Relaxed crystal structures

SrCoB (P4/nmm), relaxed in r2SCAN+rVV10:
{"group": "P4/nmm", "origin": 2, "cell": {"a": 3.618, "c": 8.784}, "sites": [["Sr", "2c", 0.25, 0.25, 0.2866], ["Co", "2a", 0.75, 0.25, 0], ["B", "2c", 0.25, 0.25, 0.9104]]}

MoAlB (Cmcm), relaxed in r2SCAN+rVV10:
{"group": "Cmcm", "cell": {"a": 3.199, "b": 13.944, "c": 3.095}, "sites": [["Mo", "4c", 0, 0.4106, 0.25], ["Al", "4c", 0, 0.1988, 0.25], ["B", "4c", 0, 0.0337, 0.25]]}

ScBeB (P-6m2), relaxed in r2SCAN+rVV10:
{"group": "P-6m2", "cell": {"a": 3.381, "c": 3.578}, "sites": [["Sc", "1a", 0, 0, 0], ["Be", "1d", "1/3", "2/3", 0.5], ["B", "1f", "2/3", "1/3", 0.5]]}

ZrBeB (P-6m2), relaxed in r2SCAN+rVV10:
{"group": "P-6m2", "cell": {"a": 3.41, "c": 3.484}, "sites": [["Zr", "1a", 0, 0, 0], ["Be", "1d", "1/3", "2/3", 0.5], ["B", "1f", "2/3", "1/3", 0.5]]}

TiBeB (P-6m2), relaxed in r2SCAN+rVV10:
{"group": "P-6m2", "cell": {"a": 3.264, "c": 3.145}, "sites": [["Ti", "1a", 0, 0, 0], ["Be", "1d", "1/3", "2/3", 0.5], ["B", "1f", "2/3", "1/3", 0.5]]}

TiBeB (Imma), relaxed in r2SCAN+rVV10:
{"group": "Imma", "cell": {"a": 2.986, "b": 3.383, "c": 11.622}, "sites": [["Ti", "4e", 0, 0.25, 0.6422], ["Be", "4e", 0, 0.25, 0.0466], ["B", "4e", 0, 0.25, 0.212]]}

TiBeB (Imma), relaxed in PBE:
{"group": "Imma", "cell": {"a": 2.998, "b": 3.39, "c": 11.659}, "sites": [["Ti", "4e", 0, 0.25, 0.6423], ["Be", "4e", 0, 0.25, 0.0468], ["B", "4e", 0, 0.25, 0.2121]]}

ZrBeB (Imma), relaxed in r2SCAN+rVV10:
{"group": "Imma", "cell": {"a": 3.201, "b": 3.627, "c": 12.115}, "sites": [["Zr", "4e", 0, 0.25, 0.6375], ["Be", "4e", 0, 0.25, 0.0464], ["B", "4e", 0, 0.25, 0.213]]}

ZrBeB (P63/mmc), relaxed in r2SCAN+rVV10:
{"group": "P6_3/mmc", "cell": {"a": 3.404, "c": 6.98}, "sites": [["Zr", "2a", 0, 0, 0], ["Be", "2c", "1/3", "2/3", 0.25], ["B", "2d", "1/3", "2/3", 0.75]]}
